Relaxed structures: Fm-3m BaO(100) on Fm-3m BaF2(111)

8 cells of BaO(100) on 7 of BaF2(111), with [01-1] along [1-21]; the film is strained by −2.4% and −3.4% in the plane and +2.3% along its normal. The learned potential PET-MAD placed the film on the substrate, for up to three pairs of terminations. DFT then relaxed up to 6 Å on each side of the interface, with the rest of the substrate held and the rest of the film rigid, and the same atoms of each slab alone.

The interface (98 Ba, 84 F and 56 O atoms), relaxed in r2SCAN+rVV10:
238
Lattice="0 7.5386 0 -15.2334 -3.7693 0 0 0 53.76" pbc="T T F"
F -13.057 -0.002 7.353
F -8.704 -0.002 7.353
F -4.352 -0.002 7.353
F -10.881 3.768 7.353
F -6.528 3.768 7.353
F -2.176 3.768 7.353
F 0 7.537 7.353
Ba -13.06 -2.518 8.178
Ba -10.884 1.251 8.178
Ba -6.532 1.251 8.178
Ba -2.179 1.251 8.178
Ba -8.708 5.02 8.178
Ba -4.355 5.02 8.178
Ba -0.003 5.02 8.178
F -10.882 -1.26 9.086
F -6.529 -1.26 9.086
F -13.058 2.509 9.086
F -8.706 2.509 9.086
F -4.353 2.509 9.086
F -0.001 2.509 9.086
F -2.177 6.278 9.086
F -13.056 -2.511 10.822
F -10.88 1.258 10.822
F -6.528 1.258 10.822
F -2.175 1.258 10.822
F -8.704 5.028 10.822
F -4.352 5.027 10.822
F 0.001 5.027 10.822
Ba -10.886 -1.257 11.732
Ba -6.533 -1.257 11.732
Ba -13.062 2.512 11.732
Ba -8.709 2.512 11.732
Ba -4.357 2.512 11.732
Ba -0.005 2.512 11.732
Ba -2.181 6.282 11.732
F -13.057 0 12.633
F -8.705 0 12.633
F -4.352 0 12.633
F 0 0 12.633
F -10.881 3.769 12.633
F -6.529 3.769 12.633
F -2.176 3.769 12.633
F -10.881 -1.256 14.41
F -6.529 -1.256 14.41
F -13.057 2.513 14.41
F -8.705 2.513 14.41
F -4.352 2.513 14.41
F 0 2.513 14.41
F -2.176 6.282 14.41
Ba -13.057 0 15.298
Ba -8.705 0 15.298
Ba -4.352 0 15.298
Ba 0 0 15.298
Ba -10.881 3.769 15.298
Ba -6.529 3.769 15.298
Ba -2.176 3.769 15.298
F -13.057 -2.513 16.187
F -10.881 1.256 16.187
F -6.529 1.256 16.187
F -2.176 1.256 16.187
F -8.705 5.026 16.187
F -4.352 5.026 16.187
F 0 5.026 16.187
F -13.057 0 17.964
F -8.705 0 17.964
F -4.352 0 17.964
F 0 0 17.964
F -10.881 3.769 17.964
F -6.529 3.769 17.964
F -2.176 3.769 17.964
Ba -13.057 -2.513 18.852
Ba -10.881 1.256 18.852
Ba -6.529 1.256 18.852
Ba -2.176 1.256 18.852
Ba -8.705 5.026 18.852
Ba -4.352 5.026 18.852
Ba 0 5.026 18.852
F -10.881 -1.256 19.74
F -6.529 -1.256 19.74
F -13.057 2.513 19.74
F -8.705 2.513 19.74
F -4.352 2.513 19.74
F 0 2.513 19.74
F -2.176 6.282 19.74
F -13.057 -2.513 21.517
F -10.881 1.256 21.517
F -6.529 1.256 21.517
F -2.176 1.256 21.517
F -8.705 5.026 21.517
F -4.352 5.026 21.517
F 0 5.026 21.517
Ba -10.869 -1.27 22.406
Ba -6.507 -1.252 22.408
Ba -13.068 2.528 22.419
Ba -8.726 2.516 22.408
Ba -4.363 2.499 22.407
Ba 0.001 2.493 22.409
Ba -2.166 6.297 22.42
F -13.049 0.002 23.284
F -8.687 -0.002 23.303
F -4.336 -0.007 23.343
F -10.898 3.763 23.341
F -6.546 3.768 23.302
F -2.183 3.772 23.285
F -0.001 7.53 23.355
F -10.865 -1.258 25.038
F -4.368 2.513 25.038
F 0 2.519 25.034
F -6.503 -1.258 25.057
F -13.069 2.509 25.09
F -8.731 2.511 25.055
F -2.165 6.278 25.091
Ba -13.031 -0.005 25.861
Ba -8.646 -0.008 25.912
Ba -6.587 3.762 25.908
Ba -2.198 3.765 25.861
Ba -4.299 -0.017 26.035
Ba -10.936 3.753 26.029
Ba -0.002 7.515 26.091
F -13.078 -2.448 26.689
F -10.825 1.248 26.725
F -6.485 1.291 26.695
F -2.158 1.322 26.69
F -4.407 5.016 26.727
F -8.75 5.058 26.696
F -15.231 1.229 26.758
O -0.014 7.29 29.145
O -3.856 -0.261 29.234
O -11.408 3.507 29.24
Ba -9.487 -2.159 29.322
Ba -13.379 1.602 29.27
Ba -9.595 1.6 29.286
Ba -5.776 1.61 29.324
Ba -5.671 5.37 29.285
Ba -1.892 5.371 29.272
Ba -13.325 -2.159 29.352
O -7.667 -0.275 29.421
Ba -1.938 1.609 29.354
O -7.597 3.495 29.426
O -11.476 -0.283 29.512
O -3.79 3.484 29.515
O -0.017 3.47 29.553
O -1.911 5.421 31.946
O -9.551 1.624 32.029
O -13.356 1.651 31.951
O -5.714 5.395 32.025
O -13.347 -2.192 32.126
O -9.539 -2.174 32.086
Ba -11.449 -0.27 32.114
Ba -7.646 -0.276 32.099
Ba -3.836 -0.272 32.096
O -5.726 1.594 32.088
O -1.918 1.578 32.129
Ba -11.429 3.496 32.096
Ba -7.62 3.493 32.099
Ba -3.816 3.499 32.115
Ba -0.016 3.502 32.123
Ba -0.015 7.272 32.101
Ba -13.345 -2.162 34.936
Ba -9.537 -2.162 34.936
O -11.441 -0.278 34.936
O -7.633 -0.278 34.936
O -3.824 -0.278 34.936
Ba -13.345 1.607 34.936
Ba -9.537 1.607 34.936
Ba -5.728 1.607 34.936
Ba -1.92 1.607 34.936
O -11.441 3.492 34.936
O -7.633 3.492 34.936
O -3.824 3.492 34.936
O -0.016 3.492 34.936
Ba -5.728 5.376 34.936
Ba -1.92 5.376 34.936
O -0.016 7.261 34.936
O -13.345 -2.162 37.757
O -9.537 -2.162 37.757
Ba -11.441 -0.278 37.757
Ba -7.633 -0.278 37.757
Ba -3.824 -0.278 37.757
O -13.345 1.607 37.757
O -9.537 1.607 37.757
O -5.728 1.607 37.757
O -1.92 1.607 37.757
Ba -11.441 3.492 37.757
Ba -7.633 3.492 37.757
Ba -3.824 3.492 37.757
Ba -0.016 3.492 37.757
O -5.728 5.376 37.757
O -1.92 5.376 37.757
Ba -0.016 7.261 37.757
Ba -13.345 -2.162 40.578
Ba -9.537 -2.162 40.578
O -11.441 -0.278 40.578
O -7.633 -0.278 40.578
O -3.824 -0.278 40.578
Ba -13.345 1.607 40.578
Ba -9.537 1.607 40.578
Ba -5.728 1.607 40.578
Ba -1.92 1.607 40.578
O -11.441 3.492 40.578
O -7.633 3.492 40.578
O -3.824 3.492 40.578
O -0.016 3.492 40.578
Ba -5.728 5.376 40.578
Ba -1.92 5.376 40.578
O -0.016 7.261 40.578
Ba -11.439 -0.275 43.411
Ba -7.631 -0.275 43.411
Ba -3.822 -0.275 43.411
Ba -11.439 3.495 43.411
Ba -7.631 3.495 43.411
Ba -3.822 3.495 43.411
Ba -0.014 3.495 43.411
Ba -0.014 7.264 43.411
O -13.347 -2.157 43.478
O -9.539 -2.157 43.478
O -13.347 1.612 43.478
O -9.539 1.612 43.478
O -5.73 1.612 43.478
O -1.922 1.612 43.478
O -5.73 5.382 43.478
O -1.922 5.382 43.478
O -11.442 -0.282 46.041
O -7.634 -0.282 46.041
O -3.825 -0.282 46.041
O -11.442 3.487 46.041
O -7.634 3.487 46.041
O -3.825 3.487 46.041
O -0.017 3.487 46.041
O -0.017 7.256 46.041
Ba -13.344 -2.164 46.219
Ba -9.535 -2.164 46.219
Ba -13.344 1.606 46.219
Ba -9.535 1.606 46.219
Ba -5.727 1.606 46.219
Ba -1.919 1.606 46.219
Ba -5.727 5.375 46.219
Ba -1.919 5.375 46.219

The strained slab of Fm-3m BaO(100) alone (56 Ba and 56 O atoms), relaxed in r2SCAN+rVV10:
112
Lattice="0 7.5386 0 -15.2334 -3.7693 0 0 0 30.24" pbc="T T F"
Ba -13.34 -2.21 6.668
Ba -9.532 -2.21 6.668
Ba -13.34 1.559 6.668
Ba -9.532 1.559 6.668
Ba -5.723 1.559 6.668
Ba -1.915 1.559 6.668
Ba -5.723 5.328 6.668
Ba -1.915 5.328 6.668
O -11.436 -0.326 6.833
O -7.628 -0.326 6.833
O -3.819 -0.326 6.833
O -11.436 3.443 6.833
O -7.628 3.443 6.833
O -3.819 3.443 6.833
O -0.011 3.443 6.833
O -0.011 7.212 6.833
O -13.34 -2.209 9.363
O -9.531 -2.209 9.364
O -13.34 1.56 9.363
O -9.531 1.56 9.364
O -5.723 1.56 9.363
O -1.915 1.56 9.364
O -5.723 5.329 9.363
O -1.915 5.329 9.364
Ba -11.436 -0.325 9.466
Ba -7.627 -0.325 9.466
Ba -3.819 -0.325 9.466
Ba -11.436 3.444 9.466
Ba -7.627 3.444 9.466
Ba -3.819 3.444 9.466
Ba -0.011 3.444 9.466
Ba -0.011 7.214 9.466
Ba -13.339 -2.21 12.298
Ba -9.531 -2.21 12.298
O -11.435 -0.325 12.298
O -7.627 -0.325 12.298
O -3.819 -0.325 12.298
Ba -13.339 1.56 12.298
Ba -9.531 1.56 12.298
Ba -5.723 1.56 12.298
Ba -1.915 1.56 12.298
O -11.435 3.444 12.298
O -7.627 3.444 12.298
O -3.819 3.444 12.298
O -0.01 3.444 12.298
Ba -5.723 5.329 12.298
Ba -1.915 5.329 12.298
O -0.01 7.213 12.298
O -13.339 -2.21 15.12
O -9.531 -2.21 15.12
Ba -11.435 -0.325 15.12
Ba -7.627 -0.325 15.12
Ba -3.819 -0.325 15.12
O -13.339 1.56 15.12
O -9.531 1.56 15.12
O -5.723 1.56 15.12
O -1.915 1.56 15.12
Ba -11.435 3.444 15.12
Ba -7.627 3.444 15.12
Ba -3.819 3.444 15.12
Ba -0.01 3.444 15.12
O -5.723 5.329 15.12
O -1.915 5.329 15.12
Ba -0.01 7.213 15.12
Ba -13.339 -2.21 17.941
Ba -9.531 -2.21 17.941
O -11.435 -0.325 17.941
O -7.627 -0.325 17.941
O -3.819 -0.325 17.941
Ba -13.339 1.56 17.941
Ba -9.531 1.56 17.941
Ba -5.723 1.56 17.941
Ba -1.915 1.56 17.941
O -11.435 3.444 17.941
O -7.627 3.444 17.941
O -3.819 3.444 17.941
O -0.01 3.444 17.941
Ba -5.723 5.329 17.941
Ba -1.915 5.329 17.941
O -0.01 7.213 17.941
O -13.341 -2.204 20.841
O -9.533 -2.204 20.841
Ba -11.433 -0.322 20.774
Ba -7.625 -0.322 20.774
Ba -3.817 -0.322 20.774
O -13.341 1.565 20.841
O -9.533 1.565 20.841
O -5.725 1.565 20.841
O -1.916 1.565 20.841
Ba -11.433 3.447 20.774
Ba -7.625 3.447 20.774
Ba -3.817 3.447 20.774
Ba -0.008 3.447 20.774
O -5.725 5.334 20.841
O -1.916 5.334 20.841
Ba -0.008 7.217 20.774
O -11.436 -0.33 23.403
O -7.628 -0.33 23.403
O -3.82 -0.33 23.403
O -11.436 3.439 23.403
O -7.628 3.439 23.403
O -3.82 3.439 23.403
O -0.011 3.439 23.403
O -0.011 7.209 23.403
Ba -13.338 -2.211 23.582
Ba -9.53 -2.211 23.582
Ba -13.338 1.558 23.582
Ba -9.53 1.558 23.582
Ba -5.722 1.558 23.582
Ba -1.913 1.558 23.582
Ba -5.722 5.327 23.582
Ba -1.913 5.327 23.582
